Relaxed structures: Fm-3m LiCl(100) on Fd-3m Gd2Ti2O7(100)

4 cells of LiCl(100) on 1 of Gd2Ti2O7(100), with [01-1] along [011]; the film is strained by −0.3% and −0.3% in the plane and +0.4% along its normal. The learned potential PET-MAD placed the film on the substrate, for up to three pairs of terminations. DFT then relaxed up to 6 Å on each side of the interface, with the rest of the substrate held and the rest of the film rigid, and the same atoms of each slab alone.

The interface (32 Cl, 16 Gd, 32 Li, 56 O and 16 Ti atoms), relaxed in r2SCAN+rVV10:
152
Lattice="7.1646 0 0 0 7.1646 0 0 0 56" pbc="T T F"
O 5.03 2.014 6.998
O 5.033 5.145 6.994
Ti 4.949 3.58 7.902
Gd 5.477 7.16 7.912
O 3.422 3.583 9.03
O 3.854 -0.001 9.244
O 5.863 2.287 9.314
O 5.864 4.877 9.311
O 7.136 7.164 9.741
Gd 3.678 1.801 10.408
Gd 3.675 5.367 10.41
Ti 6.974 1.732 10.589
Ti 6.972 5.425 10.592
O 0.037 3.582 11.366
O 1.577 1.48 11.529
O 1.576 5.686 11.53
O 5.633 1.466 11.775
O 3.62 3.581 11.773
O 5.631 5.698 11.775
O 3.606 7.163 12.287
Ti 1.885 0 12.877
Gd 1.781 3.582 12.899
Gd 5.349 3.583 13.018
Ti 5.394 0 13.12
O 0 0 13.767
O 2.122 1.461 14.235
O 5.043 1.461 14.235
O 0 3.582 14.235
O 2.122 5.704 14.235
O 5.043 5.704 14.235
O 3.582 3.582 14.702
Gd 0 1.791 15.501
Ti 3.582 1.791 15.501
Gd 0 5.373 15.501
Ti 3.582 5.373 15.501
O 3.582 0 16.3
O 0 0 16.768
O 2.122 2.122 16.768
O 5.043 2.122 16.768
O 2.122 5.043 16.768
O 5.043 5.043 16.768
O 0 3.582 17.235
Gd 1.791 0 18.034
Gd 5.373 0 18.034
Ti 1.791 3.582 18.034
Ti 5.373 3.582 18.034
O 3.582 3.582 18.833
O 3.582 0 19.301
O 1.461 2.122 19.301
O 5.704 2.122 19.301
O 1.461 5.043 19.301
O 5.704 5.043 19.301
O 0 0 19.768
Ti 0 1.791 20.567
Gd 3.582 1.791 20.567
Ti 0 5.373 20.567
Gd 3.582 5.373 20.567
O 0 3.582 21.366
O 1.461 1.461 21.834
O 5.704 1.461 21.834
O 3.582 3.582 21.834
O 1.461 5.704 21.834
O 5.704 5.704 21.834
O 3.582 0 22.301
Ti 1.8 0.001 22.963
Gd 1.76 3.584 23.065
Ti 5.443 0.004 23.192
Gd 5.369 3.588 23.176
O 0.02 0.002 23.785
O 2.053 1.463 24.319
O 0.037 3.591 24.335
O 2.057 5.712 24.321
O 5.132 1.475 24.523
O 5.132 5.7 24.526
O 3.616 3.586 24.753
Ti 3.388 1.744 25.512
Ti 3.394 5.43 25.512
Gd 0.082 1.784 25.701
Gd 0.091 5.4 25.701
O 3.558 0.007 26.334
O 2.283 2.276 26.809
O 2.291 4.891 26.807
O 0.27 0.011 26.905
O 6.992 3.594 27.069
Ti 1.34 3.601 28.176
Gd 1.971 0.026 28.266
O 1.35 2.067 29.12
O 1.343 5.143 29.11
Cl 3.377 0.028 30.709
Cl 6.819 0.029 31.041
Li 1.303 1.994 31.007
Li 1.3 5.228 30.999
Cl 3.292 3.614 31.152
Cl 6.666 3.612 31.235
Li 5.03 1.842 31.284
Li 5.033 5.388 31.284
Li 6.826 0.035 33.581
Cl 1.43 1.808 33.639
Li 3.192 3.618 33.612
Cl 1.43 5.423 33.639
Cl 4.974 1.781 33.703
Li 6.786 3.619 33.678
Cl 4.975 5.449 33.704
Li 3.169 0.034 33.78
Cl 3.194 0.035 36.224
Cl 6.776 0.035 36.224
Li 1.403 1.826 36.224
Li 4.985 1.826 36.224
Cl 3.194 3.617 36.224
Cl 6.776 3.617 36.224
Li 1.403 5.408 36.224
Li 4.985 5.408 36.224
Li 3.194 0.035 38.776
Li 6.776 0.035 38.776
Cl 1.403 1.826 38.776
Cl 4.985 1.826 38.776
Li 3.194 3.617 38.776
Li 6.776 3.617 38.776
Cl 1.403 5.408 38.776
Cl 4.985 5.408 38.776
Cl 3.194 0.035 41.329
Cl 6.776 0.035 41.329
Li 1.403 1.826 41.329
Li 4.985 1.826 41.329
Cl 3.194 3.617 41.329
Cl 6.776 3.617 41.329
Li 1.403 5.408 41.329
Li 4.985 5.408 41.329
Li 3.194 0.035 43.881
Li 6.776 0.035 43.881
Cl 1.403 1.826 43.881
Cl 4.985 1.826 43.881
Li 3.194 3.617 43.881
Li 6.776 3.617 43.881
Cl 1.403 5.408 43.881
Cl 4.985 5.408 43.881
Cl 3.194 0.032 46.406
Cl 6.776 0.032 46.406
Cl 3.194 3.615 46.406
Cl 6.776 3.615 46.406
Li 1.411 1.832 46.472
Li 4.993 1.832 46.472
Li 1.411 5.414 46.472
Li 4.993 5.414 46.472
Li 3.197 0.037 48.84
Li 6.779 0.037 48.84
Li 3.197 3.62 48.84
Li 6.779 3.62 48.84
Cl 1.406 1.823 49.017
Cl 4.988 1.823 49.017
Cl 1.406 5.406 49.017
Cl 4.988 5.406 49.017

The strained slab of Fm-3m LiCl(100) alone (32 Cl and 32 Li atoms), relaxed in r2SCAN+rVV10:
64
Lattice="7.1646 0 0 0 7.1646 0 0 0 32" pbc="T T F"
Cl 3.169 0.067 7.038
Cl 6.749 0.061 7.038
Cl 3.157 3.648 7.038
Cl 6.741 3.644 7.035
Li 1.364 1.863 7.221
Li 4.945 1.859 7.221
Li 1.367 5.442 7.222
Li 4.944 5.45 7.22
Li 3.161 0.07 9.583
Li 6.743 0.068 9.562
Cl 1.372 1.855 9.646
Cl 4.953 1.855 9.645
Li 3.162 3.652 9.564
Li 6.74 3.651 9.568
Cl 1.372 5.438 9.646
Cl 4.952 5.439 9.645
Cl 3.161 0.067 12.172
Cl 6.744 0.067 12.172
Li 1.37 1.858 12.172
Li 4.952 1.858 12.172
Cl 3.161 3.649 12.172
Cl 6.744 3.649 12.172
Li 1.37 5.44 12.172
Li 4.952 5.44 12.172
Li 3.161 0.067 14.725
Li 6.744 0.067 14.725
Cl 1.37 1.858 14.725
Cl 4.952 1.858 14.725
Li 3.161 3.649 14.725
Li 6.744 3.649 14.725
Cl 1.37 5.44 14.725
Cl 4.952 5.44 14.725
Cl 3.161 0.067 17.277
Cl 6.744 0.067 17.277
Li 1.37 1.858 17.277
Li 4.952 1.858 17.277
Cl 3.161 3.649 17.277
Cl 6.744 3.649 17.277
Li 1.37 5.44 17.277
Li 4.952 5.44 17.277
Li 3.161 0.067 19.829
Li 6.744 0.067 19.829
Cl 1.37 1.858 19.829
Cl 4.952 1.858 19.829
Li 3.161 3.649 19.829
Li 6.744 3.649 19.829
Cl 1.37 5.44 19.829
Cl 4.952 5.44 19.829
Cl 3.161 0.064 22.354
Cl 6.744 0.064 22.354
Li 1.379 1.864 22.42
Li 4.961 1.864 22.42
Cl 3.161 3.647 22.354
Cl 6.744 3.647 22.354
Li 1.379 5.446 22.42
Li 4.961 5.446 22.42
Li 3.164 0.069 24.788
Li 6.746 0.069 24.788
Li 3.164 3.652 24.788
Li 6.746 3.652 24.788
Cl 1.373 1.855 24.965
Cl 4.955 1.855 24.965
Cl 1.373 5.438 24.965
Cl 4.955 5.438 24.965

The interface (32 Cl, 16 Gd, 32 Li, 56 O and 16 Ti atoms), relaxed in r2SCAN+rVV10:
152
Lattice="7.1646 0 0 0 7.1646 0 0 0 56" pbc="T T F"
O 5.513 2.291 7.174
Gd 5.752 0.437 8.426
Ti 5.379 3.554 8.428
O 6.356 5.143 8.911
O 3.74 3.996 9.029
O 3.885 0.129 9.328
O 1.278 2.473 9.453
O 5.597 2.273 9.702
O 0.008 0.127 10.058
Gd 3.258 2.054 10.291
Ti 0.162 1.99 10.734
Ti 7.054 5.514 10.684
Gd 3.554 5.621 10.688
O 0 3.735 11.585
O 5.591 5.749 11.718
O 1.519 5.792 11.655
O 3.566 3.656 11.843
O 1.574 1.573 11.913
O 5.838 1.506 12.068
O 3.573 7.155 12.461
Gd 5.361 3.546 13.114
Ti 1.835 0.036 13.178
Ti 5.386 0.123 13.156
Gd 1.836 3.604 13.178
O 0 0 13.943
O 2.122 1.461 14.41
O 5.043 1.461 14.41
O 0 3.582 14.41
O 2.122 5.704 14.41
O 5.043 5.704 14.41
O 3.582 3.582 14.878
Gd 0 1.791 15.677
Ti 3.582 1.791 15.677
Gd 0 5.373 15.677
Ti 3.582 5.373 15.677
O 3.582 0 16.476
O 0 0 16.944
O 2.122 2.122 16.944
O 5.043 2.122 16.944
O 2.122 5.043 16.944
O 5.043 5.043 16.944
O 0 3.582 17.411
Gd 1.791 0 18.21
Gd 5.373 0 18.21
Ti 1.791 3.582 18.21
Ti 5.373 3.582 18.21
O 3.582 3.582 19.009
O 3.582 0 19.476
O 1.461 2.122 19.476
O 5.704 2.122 19.476
O 1.461 5.043 19.476
O 5.704 5.043 19.476
O 0 0 19.944
Ti 0 1.791 20.743
Gd 3.582 1.791 20.743
Ti 0 5.373 20.743
Gd 3.582 5.373 20.743
O 0 3.582 21.542
O 1.461 1.461 22.01
O 5.704 1.461 22.01
O 3.582 3.582 22.01
O 1.461 5.704 22.01
O 5.704 5.704 22.01
O 3.582 0 22.477
Ti 5.403 7.136 23.237
Gd 1.77 3.644 23.313
Gd 5.413 3.565 23.271
Ti 1.787 7.06 23.263
O 7.147 -0.001 23.989
O 2.246 5.699 24.378
O 5.127 5.63 24.518
O 7.157 3.551 24.627
O 2.012 1.448 24.672
O 5.096 1.414 24.734
O 3.583 3.469 24.877
Ti 3.47 1.68 25.717
Ti 3.729 5.226 25.72
Gd 7.144 1.577 25.772
Gd 6.847 5.206 26.146
O 3.581 7.094 26.374
O 2.012 4.937 26.748
O 4.841 4.794 27.029
O 0.339 7.096 27.18
O 0.123 3.248 27.442
O 2.759 2.085 27.477
Ti 1.791 3.63 27.976
Gd 2.241 6.795 28.132
O 2.014 4.854 29.265
Cl 3.923 7.012 30.656
Li 5.815 5.013 30.921
Cl 0.384 6.955 30.889
Li 5.757 1.503 31.07
Cl 0.35 3.175 31.117
Cl 4.029 3.257 31.076
Li 2.178 4.931 31.056
Li 2.215 1.577 31.305
Li 4.019 3.3 33.522
Cl 5.767 5.113 33.525
Li 0.392 6.863 33.483
Cl 2.203 1.469 33.638
Cl 5.751 1.451 33.601
Li 0.363 3.281 33.554
Cl 2.197 5.098 33.555
Li 3.984 6.852 33.636
Li 2.195 1.492 36.124
Li 5.777 1.492 36.124
Cl 0.404 3.283 36.124
Cl 3.986 3.283 36.124
Li 2.195 5.074 36.124
Li 5.777 5.074 36.124
Cl 0.404 6.865 36.124
Cl 3.986 6.865 36.124
Cl 2.195 1.492 38.677
Cl 5.777 1.492 38.677
Li 0.404 3.283 38.677
Li 3.986 3.283 38.677
Cl 2.195 5.074 38.677
Cl 5.777 5.074 38.677
Li 0.404 6.865 38.677
Li 3.986 6.865 38.677
Li 2.195 1.492 41.229
Li 5.777 1.492 41.229
Cl 0.404 3.283 41.229
Cl 3.986 3.283 41.229
Li 2.195 5.074 41.229
Li 5.777 5.074 41.229
Cl 0.404 6.865 41.229
Cl 3.986 6.865 41.229
Cl 2.195 1.492 43.782
Cl 5.777 1.492 43.782
Li 0.404 3.283 43.782
Li 3.986 3.283 43.782
Cl 2.195 5.074 43.782
Cl 5.777 5.074 43.782
Li 0.404 6.865 43.782
Li 3.986 6.865 43.782
Cl 0.404 3.28 46.306
Cl 3.986 3.28 46.306
Cl 0.404 6.863 46.306
Cl 3.986 6.863 46.306
Li 2.203 1.497 46.372
Li 5.785 1.497 46.372
Li 2.203 5.08 46.372
Li 5.785 5.08 46.372
Li 0.406 3.285 48.74
Li 3.989 3.285 48.74
Li 0.406 6.868 48.74
Li 3.989 6.868 48.74
Cl 2.198 1.489 48.917
Cl 5.78 1.489 48.917
Cl 2.198 5.071 48.917
Cl 5.78 5.071 48.917
